Relaxed surfaces of CuZn2GaTe4 (I-42m)

Miller indices refer to the conventional cell with roughly a = 6.1 Å, c = 12.2 Å. A slab's termination, or an adsorbate's site, needn't be the most stable one. Unless it was free, the lattice is the bulk crystal's, which may come from another functional.

A (110) slab (3 Cu, 3 Ga, 12 Te and 6 Zn atoms), relaxed in r2SCAN+rVV10 with the first 8 atoms held:
24
Lattice="7.386 0 0 -2.4451 6.9696 0 0 0 24.9816" pbc="T T F"
Ga 0 0 11.402
Te 0.052 2.633 11.402
Cu 2.47 3.485 11.402
Te 2.474 6.048 11.402
Zn 3.693 0 13.537
Te 3.678 2.629 13.495
Zn -1.223 3.485 13.537
Te -1.238 6.114 13.58
Te -0.079 2.642 6.938
Te 2.422 6.17 6.938
Cu 7.013 0.264 7.704
Ga 2.116 3.736 7.675
Zn -1.167 3.45 9.19
Zn 1.299 6.929 9.19
Te 3.722 2.598 9.342
Te -1.209 6.094 9.255
Te 0.007 2.507 15.655
Ga 2.445 3.503 15.674
Te 2.577 6.133 15.655
Cu -2.302 6.868 15.826
Zn 3.256 0.169 17.245
Zn 5.859 3.841 17.245
Te 3.591 2.69 17.882
Te -1.358 6.199 18.127

A (102) slab (5 Cu, 5 Ga, 20 Te and 10 Zn atoms), relaxed in r2SCAN+rVV10:
40
Lattice="6.041 0 0 0 17.0646 0 0 0 22.872" pbc="T T F"
Te 1.475 12.796 6.879
Te 1.482 0.006 6.954
Te 1.424 8.522 6.989
Te 1.506 4.205 7.062
Cu 2.601 10.676 7.626
Zn 2.681 6.435 7.75
Zn 2.678 14.874 7.693
Ga 2.7 2.044 7.815
Zn 0.216 12.779 9.132
Ga 0.102 8.589 9.221
Te 4.597 10.702 9.155
Cu 0.241 17.037 9.23
Zn 0.083 4.263 9.31
Te 4.716 14.972 9.284
Te 4.7 2.04 9.423
Te 4.627 6.407 9.402
Zn 3.125 10.697 11.302
Cu 3.06 6.394 11.436
Te 1.616 8.522 11.409
Te 1.588 12.824 11.438
Ga 3.206 14.926 11.436
Te 1.588 17.028 11.434
Te 1.616 4.266 11.463
Zn 3.125 2.09 11.57
Te 4.7 10.748 13.449
Te 4.627 6.381 13.47
Zn 0.083 8.525 13.562
Cu 0.241 12.815 13.642
Te 4.716 14.881 13.588
Zn 0.216 0.009 13.74
Te 4.597 2.086 13.717
Ga 0.102 4.198 13.651
Zn 2.681 6.352 15.123
Ga 2.7 10.744 15.057
Cu 2.601 2.112 15.246
Zn 2.678 14.978 15.179
Te 1.506 8.583 15.81
Te 1.424 4.265 15.883
Te 1.482 12.781 15.918
Te 1.475 17.056 15.993

A (001) slab (3 Cu, 3 Ga, 12 Te and 6 Zn atoms), relaxed in r2SCAN+rVV10:
24
Lattice="6.041 0 0 0 6.041 0 0 0 32.3365" pbc="T T F"
Zn 0 3.021 8.519
Te 4.296 1.322 8.565
Te 1.745 4.719 8.565
Cu 0 0 10.023
Ga 3.021 3.021 10.174
Te 1.441 1.477 11.619
Te 4.6 4.564 11.619
Zn 3.021 0 13.13
Zn 0 3.021 13.178
Te 4.492 1.536 14.688
Te 1.549 4.505 14.688
Ga 0 0 16.168
Cu 3.021 3.021 16.168
Te 1.549 1.536 17.648
Te 4.492 4.505 17.648
Zn 3.021 0 19.207
Zn 0 3.021 19.159
Te 4.6 1.477 20.718
Te 1.441 4.564 20.718
Ga 3.021 3.021 22.163
Cu 0 0 22.314
Te 1.745 1.322 23.771
Zn 0 3.021 23.817
Te 4.296 4.719 23.771

A (101) slab (6 Cu, 6 Ga, 24 Te and 12 Zn atoms), relaxed in r2SCAN+rVV10 with the first 22 atoms held:
48
Lattice="7.386 0 0 -2.4451 11.0255 0 0 0 30.4614" pbc="T T F"
Te -0.052 1.646 11.87
Te 2.418 7.158 11.87
Cu 4.916 1.107 12.53
Cu 0 6.62 12.53
Te 3.708 3.27 13.19
Te -1.207 8.783 13.19
Zn 1.223 2.762 13.881
Zn 3.693 8.275 13.881
Te -0.003 4.999 14.517
Te 2.467 10.512 14.517
Ga 4.916 4.417 15.231
Ga 0 9.93 15.231
Te 1.238 1.133 15.944
Te 3.708 6.646 15.944
Zn 6.138 0.559 16.581
Zn 1.223 6.072 16.581
Te 4.863 2.753 17.271
Te -0.052 8.265 17.271
Cu 2.445 2.214 17.931
Cu 4.916 7.727 17.931
Te 1.238 4.377 18.591
Te 3.708 9.89 18.591
Te 6.158 2.513 7.624
Te 1.408 7.839 7.566
Cu 6.982 0.301 8.079
Zn -0.638 7.265 8.869
Zn 4.03 1.945 8.987
Te 2.45 3.977 8.974
Te 4.982 9.227 9.175
Ga 2.435 8.705 9.733
Ga 0.068 3.277 9.796
Te 6.168 5.466 10.593
Te 1.289 10.978 10.569
Zn 3.604 4.939 11.127
Zn -1.23 10.489 11.188
Zn 6.174 3.803 19.337
Zn 1.238 9.372 19.27
Te 2.411 0.56 19.89
Te 4.829 6.06 19.878
Ga 7.291 0.096 20.649
Ga 2.392 5.361 20.737
Te 1.102 7.639 21.281
Zn 3.634 2.159 21.512
Te 6.21 2.314 21.49
Zn -1.521 7.651 21.574
Cu 2.923 8.766 22.392
Te 2.452 3.958 22.84
Te 5.088 9.689 22.89
